Zr2Mn6B (Fm-3m)

This crystal was derived from Zr2Co6B (Fm-3m; itself a constructed crystal) by replacing Co by Mn.

We optimised the atoms and lattice with plane-wave PBEsol in VASP, keeping the symmetry. We then ran r2SCAN (Quantum ESPRESSO) on the result. For comparison we relaxed it with the machine-learned potential SevenNet-0.

Computing times, on virtual CPUs of a shared Intel Xeon server
Method | k-points | One run
PBEsol (VASP) | 7×7×7 | not given
r2SCAN (Quantum ESPRESSO) | 7×7×7 | 9.7 min on 12 CPUs
SevenNet-0 | n/a | under 1 s on 1 CPU
PBEsol+DMFT (w2dynamics) | 14×14×14 | not given
One run is the wall time to compute the 9-atom cell from scratch, at fixed geometry with those k-points, plus any analysis of its bands, orbitals and charges, which differs between methods. DMFT's k-points and times are for primitive cells, which can have fewer atoms, and one run covers its bands and all the iterations of its loop.

The formation energy's elemental references include antiferromagnetic fcc Mn. The density of states is a broadened average over interpolated bands, and can be 20% or more from the value at the Fermi level itself. The spins were started parallel, and another order may lie lower.

The crystal is cubic (Fm-3m). Its primitive cell in JSON:
{"lattice_angstrom": [[0.0, 3.858, 3.858], [3.858, 0.0, 3.858], [3.858, 3.858, 0.0]], "species": ["B", "Mn", "Mn", "Mn", "Mn", "Mn", "Mn", "Zr", "Zr"], "fractional": [[0.0, 0.0, 0.0], [0.7372, 0.2628, 0.2628], [0.2628, 0.7372, 0.7372], [0.2628, 0.7372, 0.2628], [0.7372, 0.2628, 0.7372], [0.2628, 0.2628, 0.7372], [0.7372, 0.7372, 0.2628], [0.25, 0.25, 0.25], [0.75, 0.75, 0.75]]}

Formation energy (eV/atom): PBEsol gives −0.020, SevenNet-0 gives −0.107
Spin moment per atom (μB): PBEsol gives 1.21, r2SCAN gives 1.67
Volume per atom (Å³): PBEsol gives 12.76, SevenNet-0 gives 13.09
Bulk modulus (GPa): SevenNet-0 gives 163
Density of states at E_F (states/eV per atom): PBEsol gives 1.02, r2SCAN gives 0.59

It has no band gap in PBEsol, and the states at the Fermi level are mainly Mn d. Dynamical mean-field theory (PBEsol+DMFT in w2dynamics; U = 6 eV and J = 0.76 eV on Mn d) describes the paramagnet at 600 K. Such results depend on U and J. The paramagnet is a metal whose quasiparticles are damped, so its mass enhancement is rough. It has a mass enhancement of 2.9 and unscreened d moments of up to 1.6 μB.

At 0 K, SevenNet-0 finds no imaginary vibration in a supercell of 72 atoms.